Relaxed structures from a DFT study of these cases:
- an O vacancy with added N near the interface of amorphous HfO2 on amorphous InGaZn4O7
- an O vacancy near the interface of amorphous HfO2 on amorphous InGaZn4O7

They can include metastable forms and reference structures, such as a clean host or a free molecule. Learned potentials proposed many of the starting structures, and made any amorphous part.

A periodic cell (Ga11Hf40In11NO156Zn44, charge +1), relaxed in HSE06:
263
Lattice="11 0 0 0 11 0 0 0 26.5684" pbc="T T T"
O 4.408 8.57 0.054
O 2.929 6.427 0.618
O 10.917 7.106 0.572
In 1.479 2.541 0.827
O 6.744 8.986 0.934
O 9.698 9.511 0.906
Zn 7.315 7.125 1.124
Zn 0.127 10.81 1.086
O 6.152 5.561 1.322
O 1.878 9.986 1.33
Zn 5.876 1.79 1.414
O 1.218 4.482 1.435
Zn 2.86 8.366 1.353
O 5.14 10.975 1.51
In 7.956 10.523 1.58
O 10.856 1.602 2.021
Zn 4.401 6.04 1.961
Zn 3.298 0.076 2.136
Zn 10.146 7.92 2.201
O 7.806 1.444 2.293
O 2.611 1.885 2.452
Zn 5.505 9.176 2.516
O 5.393 3.233 2.587
O 8.877 4.138 2.698
Zn 6.901 4.379 2.708
Ga 9.288 2.378 2.764
O 8.404 7.26 2.799
O 4.184 7.836 2.835
Zn 1.45 5.193 3.171
O 3.431 5.449 3.599
O 7.015 9.977 3.588
Zn 0.971 1.879 3.712
In 3.721 3.237 3.716
O 0.1 6.525 3.664
O 10.248 9.195 3.923
O 3.954 10.613 4.01
In 9.022 5.72 4.132
Zn 5.754 0.259 4.397
O 1.715 3.56 4.415
Zn 8.188 8.69 4.424
O 9.946 1.906 4.504
O 7.067 4.907 4.626
Ga 3.596 7.086 4.575
O 2.171 8.39 4.593
Zn 10.114 10.97 4.715
Ga 0.389 7.972 4.773
O 4.994 2.114 5.039
O 1.258 0.337 5.099
Ga 2.715 10.066 5.182
Zn 6.34 3.404 5.508
O 8.26 7.217 5.677
O 5.027 7.436 5.678
Zn 1.035 4.713 5.895
O 10.029 4.988 5.866
Zn 9.546 3.091 6.093
Zn 6.503 6.188 6.07
O 8.863 10.457 6.098
O 2.356 6.125 6.26
O 5.982 10.895 6.406
O 0.068 7.961 6.574
Ga 1.156 1.373 6.653
O 7.746 2.465 6.744
Zn 5.337 9.017 6.749
Zn 4.636 1.354 6.761
Ga 7.668 0.558 6.94
O 0.451 3.022 6.916
O 5.348 4.572 6.905
O 3.271 9.551 6.906
In 9.451 6.588 7.326
Zn 10.147 9.589 7.327
O 2.825 1.17 7.414
Zn 3.69 5.365 7.47
Zn 1.946 7.695 7.556
O 0.083 0.306 7.706
O 7.628 5.571 8.007
In 6.563 3.728 8.445
O 6.304 8.394 8.385
O 5.196 2.099 8.496
Ga 2.612 10.498 8.483
Zn 0.604 3.908 8.711
O 10.71 5.634 8.735
O 9.347 8.425 8.702
O 7.701 0.318 8.753
O 3.469 6.97 8.839
O 2.576 4.228 8.904
O 1.426 9.123 8.868
Zn 3.282 2.438 9.162
Ga 0.147 0.924 9.442
Zn 5.716 0.579 9.524
Zn 4.595 8.424 9.471
In 6.778 6.537 9.629
O 4.13 10.321 9.668
O 1.972 0.848 9.802
O 10.619 2.61 9.78
In 7.699 9.416 9.789
O 5.356 5.009 10.042
In 10.855 8.927 10.262
O 7.312 3.165 10.432
In 3.294 5.6 10.426
Zn 8.2 1.388 10.499
Ga 10.335 5.928 10.483
O 10.091 10.866 10.455
O 8.466 6.096 10.863
O 6.061 8.126 10.865
O 6.76 0.037 11.044
O 3.975 2.27 11.051
O 0.533 7.182 11.115
Zn 5.543 3.477 11.394
O 8.937 8.787 11.407
In 3.208 0.237 11.471
Zn 8.473 4.249 11.632
Zn 10.768 2.586 11.745
O 10.479 4.548 11.704
O 3.813 6.985 12.04
O 1.817 9.836 12.044
O 2.304 4.804 12.116
Zn 2.11 7.961 12.249
O 9.088 1.653 12.296
Zn 2.672 2.934 12.329
Zn 9.206 10.523 12.346
Zn 8.459 7.317 12.554
Ga 5.385 7.851 12.552
Zn 6.246 0.177 12.909
O 1.124 1.812 12.852
Zn 0.514 5.46 13.148
O 4.327 0.542 13.235
O 5.108 4.142 13.204
O 6.739 6.914 13.403
O 8.31 4.15 13.581
Zn 3.552 5.371 13.589
O 7.687 10.205 13.677
Zn 1.138 10.671 13.731
O 6.62 1.924 13.841
O 1.459 7.099 13.845
O 10.347 9.889 13.835
Ga 8.4 2.325 13.919
O 9.654 6.583 13.934
Zn 6.595 5.027 13.996
N 5.072 8.786 14.178
O 3.014 2.893 14.297
Zn 10.786 8.091 14.344
Hf 4.888 2.342 14.735
O 10.966 4.187 14.652
O 4.407 7.62 14.805
Zn 4.075 10.342 14.836
Hf 1.147 2.561 14.925
O 2.308 9.528 15.058
O 9.454 1.552 15.222
Hf 8.822 10.452 15.285
Hf 9.318 5.16 15.397
O 1.118 0.7 15.47
O 3.001 5.565 15.456
Hf 6.428 7.729 15.583
O 7.312 5.851 15.67
Hf 2.423 7.505 15.684
O 8.343 8.488 15.989
O 4.763 0.795 16.073
O 5.141 3.78 16.09
O 8.155 3.684 16.237
O 0.536 7.802 16.228
O 7.524 0.482 16.48
O 10.305 9.973 16.534
O 1.837 3.192 16.718
O 5.752 9.137 16.911
Hf 1.328 10.237 16.92
O 5.465 6.591 17.099
Hf 3.387 4.502 17.156
O 9.744 6.063 17.165
Hf 8.703 2.046 17.337
Hf 9.907 8.117 17.398
O 2.824 8.74 17.38
Hf 6.649 4.74 17.465
Hf 5.882 0.108 17.671
O 1.943 0.7 18.04
O 10.23 3.494 17.962
O 2.93 6.201 18.168
Hf 4.503 7.961 18.224
O 10.207 1.007 18.275
Hf 0.916 2.317 18.492
O 7.316 2.993 18.467
O 4.934 4.301 18.536
O 0.195 9.375 18.663
O 7.725 5.88 18.847
O 7.617 0.486 18.948
O 8.629 8.723 18.896
O 4.88 9.862 18.996
O 2.465 3.739 19.05
O 5.056 1.466 19.152
Hf 9.669 5.101 19.195
O 0.34 6.84 19.405
Hf 9.414 10.637 19.62
O 5.637 7.394 19.847
Hf 1.897 5.622 20.001
Hf 4.232 3.172 20.083
O 0.237 4.401 20.342
Hf 7.679 7.591 20.262
Hf 1.079 8.699 20.333
O 0.789 1.844 20.458
Hf 7.336 2.069 20.454
O 8.807 3.681 20.46
O 2.812 7.505 20.584
O 2.452 10.235 20.576
Hf 4.397 10.96 20.56
O 9.131 1.204 20.883
O 9.106 6.403 20.955
O 5.919 3.469 21.097
O 10.947 10.306 21.056
O 3.447 4.831 21.221
O 3.41 1.621 21.255
O 8.415 9.542 21.303
O 6.238 0.488 21.355
Hf 10.315 2.827 21.507
Hf 4.696 7.413 21.684
Hf 1.644 0.635 21.885
O 4.762 9.454 21.904
O 0.026 8.035 22.095
O 6.763 7.965 22.132
O 1.298 5.904 22.308
O 5.697 5.906 22.623
Hf 6.669 10.012 22.645
O 7.628 2.462 22.691
Hf 10.016 6.142 22.732
O 1.471 3.096 22.809
Hf 9.95 9.878 22.839
O 10.847 1.066 22.937
Hf 6.415 4.068 23.027
O 10.193 4.115 23.067
Hf 2.708 4.531 23.094
O 1.685 9.716 23.096
O 3.59 7.376 23.384
O 8.146 5.462 23.521
Hf 1.578 7.679 23.474
O 4.488 3.479 23.607
O 8.298 10.791 23.619
O 8.982 8.028 23.674
O 2.333 0.983 23.859
Hf 7.062 7.095 24.115
O 5.705 0.62 24.23
Hf 0.489 2.348 24.522
O 6.151 8.936 24.469
Hf 7.692 1.474 24.606
O 10.996 6.73 24.578
Zn 9.102 4.067 24.83
O 2.412 5.676 24.775
O 10.751 9.677 24.769
Hf 4.046 1.866 24.858
O 9.51 2.079 25.035
O 7.125 3.524 24.996
Hf 1.85 10.385 25.089
O 5.597 6.082 25.238
O 2.106 8.355 25.332
O 2.345 2.952 25.518
Hf 3.888 7.09 25.453
O 10.958 4.092 25.659
Hf 9.855 8.116 25.692
O 3.675 0.013 25.776
O 8.147 7.111 25.916
O 0.802 0.892 26.075
Hf 5.564 10.17 26.052
O 7.251 0.4 26.319
Zn 5.892 4.382 26.3
Hf 1.047 5.639 26.349
O 5.02 2.622 26.404

A periodic cell (Ga11Hf40In11NO156Zn44, net moment 1 μB), relaxed in HSE06:
263
Lattice="11 0 0 0 11 0 0 0 26.5684" pbc="T T T"
O 4.398 8.622 0.11
O 10.952 7.115 0.546
O 2.955 6.484 0.64
In 1.474 2.517 0.849
O 6.785 8.969 0.894
O 9.72 9.498 0.878
Zn 0.163 10.79 1.047
Zn 7.345 7.099 1.101
O 6.171 5.541 1.314
Zn 5.906 1.795 1.416
Zn 2.864 8.379 1.402
O 1.302 4.48 1.462
O 1.868 9.973 1.484
O 5.167 10.98 1.501
In 7.991 10.509 1.559
Zn 4.417 6.018 1.947
O 10.871 1.586 2.018
Zn 3.327 0.074 2.156
Zn 10.171 7.915 2.181
O 7.822 1.428 2.284
O 2.628 1.873 2.474
Zn 5.55 9.163 2.472
O 5.4 3.223 2.595
O 8.893 4.113 2.692
Zn 6.915 4.365 2.703
Ga 9.305 2.353 2.765
O 8.432 7.233 2.78
O 4.253 7.818 2.836
Zn 1.48 5.172 3.214
O 3.461 5.438 3.614
O 7.057 9.952 3.565
Zn 0.99 1.848 3.721
In 3.739 3.214 3.74
O 0.114 6.491 3.664
O 10.274 9.156 3.918
O 3.987 10.569 4.003
In 9.042 5.693 4.126
Zn 5.781 0.218 4.392
O 1.734 3.532 4.437
Zn 8.216 8.655 4.412
O 9.964 1.866 4.499
Ga 3.674 7.091 4.535
O 7.087 4.87 4.627
O 2.202 8.331 4.587
Zn 10.146 10.927 4.724
Ga 0.411 7.932 4.776
O 5.008 2.07 5.048
O 1.281 0.298 5.096
Ga 2.738 10.023 5.164
Zn 6.361 3.359 5.498
O 8.28 7.181 5.667
O 5.059 7.388 5.691
Zn 1.032 4.664 5.929
O 10.033 4.942 5.86
Zn 9.56 3.046 6.097
Zn 6.526 6.135 6.089
O 8.913 10.411 6.119
O 2.328 6.047 6.353
O 6.016 10.848 6.377
O 0.073 7.92 6.572
Ga 1.191 1.332 6.657
O 7.765 2.41 6.739
Zn 4.677 1.3 6.785
Zn 5.361 8.982 6.76
Ga 7.69 0.498 6.94
O 0.452 2.967 6.93
O 5.358 4.501 6.903
O 3.31 9.508 6.867
In 9.465 6.554 7.32
O 2.854 1.127 7.417
Zn 10.191 9.55 7.374
Zn 3.698 5.273 7.498
Zn 1.961 7.605 7.589
O 0.139 0.266 7.726
O 7.637 5.507 7.981
In 6.579 3.642 8.43
O 6.361 8.33 8.352
O 5.246 2.004 8.529
Ga 2.676 10.436 8.456
O 7.708 0.245 8.744
Zn 0.647 3.872 8.725
O 10.673 5.552 8.733
O 9.412 8.37 8.758
O 1.477 9.063 8.846
O 2.612 4.117 8.918
O 3.509 6.879 8.883
Zn 3.334 2.33 9.232
Ga 0.257 0.899 9.457
Zn 4.65 8.352 9.463
O 4.217 10.245 9.544
Zn 5.772 0.491 9.614
In 6.745 6.435 9.596
O 2.057 0.743 9.845
O 10.708 2.57 9.826
In 7.732 9.321 9.796
O 5.356 4.874 10.033
In 10.961 8.932 10.32
Zn 8.279 1.347 10.425
O 7.372 3.109 10.406
O 10.113 10.859 10.389
In 3.306 5.485 10.455
Ga 10.274 5.91 10.463
O 6.075 7.943 10.846
O 8.427 6.106 10.878
O 4.054 2.083 11.089
O 0.532 7.099 11.07
O 6.963 10.96 11.094
Zn 5.574 3.336 11.369
O 8.947 8.838 11.492
In 3.284 10.983 11.535
Zn 8.416 4.261 11.643
O 10.41 4.548 11.719
Zn 10.764 2.623 11.785
O 1.547 9.78 11.931
O 2.269 4.605 12.07
O 3.713 6.84 12.12
Zn 2.075 7.944 12.164
Zn 9.382 10.604 12.24
O 9.084 1.601 12.301
Zn 2.726 2.697 12.398
N 4.769 9.743 12.401
Zn 8.288 7.369 12.548
Ga 5.165 7.917 12.555
O 1.028 1.826 12.985
Zn 6.338 10.79 12.955
Zn 0.539 5.473 13.07
O 5.15 4.013 13.168
O 6.524 7.028 13.448
O 3.722 0.872 13.55
O 8.172 4.106 13.571
Zn 3.489 5.147 13.589
Zn 1.022 10.877 13.706
O 6.536 1.619 13.787
O 1.383 7.149 13.78
Ga 8.264 2.276 13.861
O 9.55 6.668 13.887
O 10.19 9.991 13.884
Zn 6.48 5.081 14.015
Zn 10.734 8.141 14.339
O 7.189 9.603 14.303
O 2.965 3.211 14.376
O 10.931 4.281 14.644
Hf 4.809 2.257 14.679
O 4.49 8.336 14.709
Zn 4.042 10.329 14.79
O 2.133 9.764 14.932
Hf 1.147 2.717 14.991
O 9.285 1.538 15.192
Hf 9.279 5.273 15.359
O 3.125 5.799 15.418
Hf 2.557 7.745 15.424
Hf 8.744 10.348 15.391
Hf 6.521 7.885 15.527
O 0.947 0.908 15.645
O 7.274 5.921 15.63
O 5.116 3.807 16.024
O 4.771 0.758 16.085
O 8.468 8.358 16.131
O 8.194 3.781 16.244
O 0.638 7.927 16.168
O 7.542 0.474 16.575
O 10.253 9.994 16.627
O 1.853 3.352 16.802
Hf 1.293 10.309 16.894
O 5.368 6.594 17.001
O 5.863 9.13 17.008
Hf 3.402 4.674 17.106
O 9.814 6.035 17.145
Hf 8.734 2.088 17.233
O 2.898 8.799 17.194
Hf 6.601 4.731 17.38
Hf 10.099 8.043 17.48
Hf 5.859 0.095 17.7
O 1.953 0.725 18.096
O 10.25 3.521 18.06
Hf 4.474 7.949 18.185
O 10.154 1.04 18.297
O 7.244 2.874 18.338
O 2.975 6.248 18.313
Hf 0.914 2.328 18.511
O 4.882 4.276 18.49
O 0.326 9.408 18.656
O 7.675 5.827 18.752
O 8.75 8.679 18.927
O 7.495 0.3 19.034
O 4.738 9.893 18.981
O 5.095 1.499 19.228
O 2.314 3.813 19.217
Hf 9.548 5.106 19.194
O 0.302 6.874 19.335
Hf 9.361 10.618 19.577
O 5.63 7.435 19.831
Hf 4.181 3.238 20.083
Hf 1.846 5.687 20.08
Hf 7.203 1.994 20.335
Hf 7.658 7.69 20.293
O 8.65 3.638 20.381
Hf 1.066 8.774 20.381
O 0.629 2.005 20.513
O 2.752 7.576 20.624
O 2.394 10.314 20.576
Hf 4.351 10.978 20.57
O 10.944 4.681 20.725
O 8.985 1.13 20.854
O 8.986 6.407 20.925
O 5.888 3.426 21.106
O 10.875 10.345 21.059
O 3.325 1.675 21.18
O 3.564 5 21.186
O 8.35 9.518 21.293
O 6.154 0.521 21.441
Hf 10.017 2.741 21.566
Hf 4.688 7.389 21.669
Hf 1.577 0.722 21.838
O 4.713 9.446 21.897
O 10.95 7.99 22.068
O 6.71 7.982 22.154
O 1.398 5.947 22.309
Hf 10.221 5.896 22.457
O 5.733 5.891 22.647
O 7.834 2.535 22.659
Hf 6.599 10.036 22.713
O 10.843 1.167 22.942
Hf 9.882 9.864 22.851
O 1.733 3.267 22.972
Hf 6.534 4.076 22.967
O 1.624 9.728 23.009
Hf 2.953 4.691 23.135
O 10.296 3.949 23.191
O 8.27 5.495 23.424
O 3.558 7.282 23.356
Hf 1.53 7.714 23.463
O 4.616 3.492 23.631
O 8.282 10.889 23.558
O 2.359 0.999 23.78
O 8.83 8.276 23.79
Hf 7.11 7.079 24.094
O 5.727 0.6 24.234
Hf 0.539 2.475 24.49
O 10.956 6.726 24.474
O 6.058 8.894 24.491
Hf 7.752 1.512 24.642
O 10.781 9.67 24.74
Hf 4.057 1.891 24.851
Zn 9.136 4.144 24.884
O 2.455 5.684 24.854
O 7.179 3.582 24.957
Hf 1.839 10.439 24.996
O 9.538 2.108 25.094
O 5.597 6.125 25.253
O 2.148 8.419 25.276
Hf 3.908 7.167 25.457
O 2.395 2.907 25.598
Hf 9.85 8.098 25.642
O 3.664 0.03 25.748
O 10.985 4.113 25.732
O 8.195 6.992 25.904
O 0.816 0.887 26.045
Hf 5.563 10.191 26.048
O 7.288 0.39 26.304
Zn 5.909 4.405 26.253
O 5.111 2.607 26.37
Hf 1.091 5.643 26.397

A periodic cell (Ga11Hf40In11NO156Zn44, charge -1), relaxed in HSE06:
263
Lattice="11 0 0 0 11 0 0 0 26.5684" pbc="T T T"
O 4.398 8.6 0.109
O 2.946 6.469 0.647
O 10.938 7.107 0.55
In 1.449 2.528 0.837
O 6.763 8.954 0.919
O 9.705 9.488 0.893
Zn 0.135 10.793 1.043
Zn 7.33 7.087 1.108
O 6.149 5.536 1.314
Zn 5.887 1.788 1.44
Zn 2.873 8.367 1.437
O 1.877 9.976 1.364
O 1.272 4.484 1.46
O 5.164 10.97 1.489
In 7.969 10.494 1.582
O 10.842 1.589 2.008
Zn 4.408 6.021 1.992
Zn 3.312 0.081 2.11
Zn 10.141 7.904 2.193
O 7.803 1.429 2.263
O 2.606 1.873 2.454
Zn 5.521 9.144 2.505
O 5.364 3.23 2.586
O 8.864 4.116 2.693
Zn 6.885 4.362 2.715
Ga 9.277 2.358 2.768
O 8.403 7.232 2.785
O 4.217 7.804 2.881
Zn 1.454 5.179 3.209
O 3.434 5.421 3.624
O 7.023 9.959 3.579
Zn 0.96 1.849 3.699
O 0.081 6.498 3.664
In 3.714 3.204 3.75
O 10.226 9.168 3.93
O 3.937 10.584 3.968
In 9.001 5.704 4.139
Zn 5.728 0.183 4.441
O 1.701 3.529 4.426
O 9.927 1.876 4.501
O 2.142 8.342 4.522
Zn 8.183 8.689 4.465
O 7.055 4.874 4.629
Ga 3.582 7.043 4.64
Ga 0.365 7.942 4.787
Zn 10.102 10.939 4.758
O 4.994 2.064 5.045
O 1.231 0.311 5.056
Ga 2.684 10.023 5.118
Zn 6.335 3.364 5.522
O 8.242 7.195 5.677
O 5.009 7.416 5.738
Zn 1.012 4.706 5.907
O 10.004 4.965 5.86
Zn 9.528 3.065 6.106
Zn 6.479 6.153 6.095
O 8.856 10.401 6.136
O 2.36 6.099 6.266
O 5.956 10.822 6.414
Ga 1.151 1.38 6.602
O 0.049 7.932 6.585
O 7.744 2.4 6.746
Zn 4.658 1.317 6.801
O 3.189 9.489 6.826
O 0.435 3.019 6.906
O 5.326 4.534 6.875
Zn 5.222 8.962 6.935
Ga 7.633 0.484 6.973
O 2.809 1.165 7.344
In 9.421 6.583 7.347
Zn 10.168 9.571 7.41
Zn 3.692 5.332 7.534
Zn 1.939 7.65 7.613
O 0.08 0.331 7.669
O 7.587 5.57 7.983
In 6.552 3.705 8.442
Ga 2.605 10.502 8.387
O 5.214 2.086 8.509
O 6.129 8.341 8.583
Zn 0.663 3.921 8.704
O 10.7 5.601 8.704
O 7.608 0.225 8.78
O 9.334 8.398 8.762
O 1.391 9.148 8.823
O 2.618 4.139 8.925
O 3.427 6.884 8.896
Zn 3.305 2.334 9.224
O 4.203 10.409 9.325
Ga 0.206 0.95 9.412
Zn 5.736 0.553 9.586
In 6.692 6.495 9.635
O 2.006 0.786 9.804
O 10.737 2.638 9.806
Zn 4.421 8.461 9.766
In 7.688 9.342 9.908
O 5.372 4.861 9.971
In 10.923 8.989 10.341
O 9.97 10.961 10.281
O 7.376 3.094 10.417
Zn 8.237 1.315 10.476
In 3.283 5.496 10.492
Ga 10.322 5.949 10.451
O 8.477 6.087 10.821
O 0.606 7.133 11.018
O 4.037 2.053 11.084
O 6.508 7.927 11.126
O 6.806 10.985 11.162
Zn 5.569 3.343 11.347
O 9.069 8.91 11.524
In 3.272 10.87 11.455
Zn 8.456 4.271 11.607
N 3.866 8.867 11.63
O 10.442 4.582 11.709
Zn 10.814 2.67 11.753
O 1.239 9.983 11.929
O 2.211 4.539 12.098
Zn 2.132 8.141 12.091
O 4.162 6.237 12.235
Zn 9.56 10.678 12.233
O 9.145 1.64 12.311
Zn 2.694 2.666 12.304
Zn 8.204 7.407 12.438
Ga 5.117 7.783 12.52
O 1.038 1.833 12.988
Zn 0.631 5.48 13.023
Zn 6.27 10.905 13.011
O 5.283 3.823 13.223
O 4.342 0.478 13.359
O 6.524 7.018 13.54
O 8.257 4.149 13.57
Zn 3.583 4.997 13.606
O 1.439 7.219 13.658
Zn 0.977 10.877 13.718
Ga 8.405 2.329 13.894
O 9.515 6.703 13.853
O 10.14 10.008 13.94
O 6.737 1.617 13.984
Zn 6.519 5.083 13.964
Zn 10.732 8.147 14.224
O 3.064 2.92 14.301
O 7.061 9.635 14.307
O 10.999 4.304 14.639
Hf 4.957 2.222 14.709
O 4.48 8.283 14.653
O 2.168 9.78 14.91
Zn 4.098 10.25 14.878
Hf 1.192 2.701 14.979
O 9.38 1.556 15.24
Hf 9.309 5.291 15.296
Hf 2.558 7.704 15.34
O 3.064 5.718 15.401
Hf 8.681 10.339 15.381
Hf 6.497 7.839 15.506
O 0.97 0.898 15.629
O 7.292 5.896 15.659
O 5.15 3.77 16.038
O 4.761 0.731 16.121
O 0.623 7.952 16.083
O 8.433 8.374 16.107
O 8.25 3.786 16.249
O 7.556 0.492 16.604
O 10.215 10.015 16.634
O 1.927 3.314 16.781
Hf 1.284 10.269 16.85
O 5.33 6.554 16.98
O 5.832 9.111 16.992
Hf 3.436 4.668 17.128
O 9.832 6.041 17.114
O 2.895 8.741 17.142
Hf 8.788 2.091 17.221
Hf 6.646 4.707 17.373
Hf 10.08 8.047 17.416
Hf 5.866 0.068 17.711
O 1.951 0.668 18.078
O 10.31 3.52 18.065
Hf 4.459 7.927 18.166
O 10.172 1.034 18.324
O 7.275 2.85 18.334
O 2.986 6.225 18.343
Hf 0.949 2.29 18.505
O 4.919 4.257 18.505
O 0.348 9.345 18.619
O 7.706 5.821 18.753
O 8.767 8.642 18.918
O 4.721 9.867 18.979
O 7.487 0.246 19.062
O 5.106 1.475 19.23
O 2.343 3.783 19.212
Hf 9.597 5.11 19.179
O 0.307 6.811 19.349
Hf 9.361 10.592 19.569
O 5.632 7.412 19.821
Hf 4.205 3.213 20.085
Hf 1.858 5.65 20.097
Hf 7.225 1.974 20.329
Hf 7.669 7.652 20.277
O 8.677 3.621 20.369
Hf 1.067 8.741 20.36
O 0.659 1.976 20.508
O 2.746 7.548 20.648
O 2.403 10.277 20.59
Hf 4.362 10.95 20.576
O 10.964 4.647 20.733
O 9.002 1.109 20.849
O 8.999 6.38 20.933
O 10.884 10.312 21.042
O 5.908 3.401 21.109
O 3.341 1.644 21.187
O 3.579 4.968 21.199
O 8.366 9.49 21.289
O 6.165 0.498 21.442
Hf 10.041 2.724 21.549
Hf 4.702 7.36 21.665
Hf 1.589 0.691 21.846
O 4.727 9.418 21.898
O 6.723 7.955 22.144
O 10.967 7.963 22.061
O 1.408 5.912 22.321
Hf 10.23 5.873 22.465
O 5.754 5.866 22.64
O 7.846 2.515 22.658
Hf 6.621 10.009 22.703
Hf 9.904 9.839 22.848
O 10.85 1.141 22.932
O 1.745 3.232 22.96
Hf 6.547 4.049 22.974
O 1.605 9.714 23.032
Hf 2.96 4.658 23.145
O 10.308 3.923 23.186
O 8.285 5.469 23.44
O 3.576 7.257 23.36
Hf 1.55 7.693 23.453
O 8.299 10.866 23.548
O 4.627 3.466 23.631
O 2.354 0.97 23.797
O 8.848 8.248 23.78
Hf 7.117 7.06 24.091
O 5.74 0.583 24.233
Hf 0.548 2.447 24.482
O 10.969 6.714 24.478
O 6.082 8.878 24.487
Hf 7.76 1.48 24.642
O 10.77 9.669 24.761
Hf 4.065 1.866 24.854
Zn 9.146 4.112 24.881
O 2.463 5.657 24.858
O 7.185 3.555 24.963
Hf 1.839 10.413 25.035
O 9.546 2.087 25.089
O 5.602 6.102 25.245
O 2.148 8.385 25.272
Hf 3.908 7.138 25.47
O 2.405 2.89 25.591
Hf 9.848 8.09 25.647
O 3.679 0.008 25.743
O -0.001 4.093 25.726
O 8.185 6.997 25.908
O 0.81 0.887 26.046
Hf 5.573 10.166 26.053
O 7.311 0.343 26.292
Zn 5.909 4.386 26.261
O 5.118 2.584 26.369
Hf 1.086 5.645 26.392
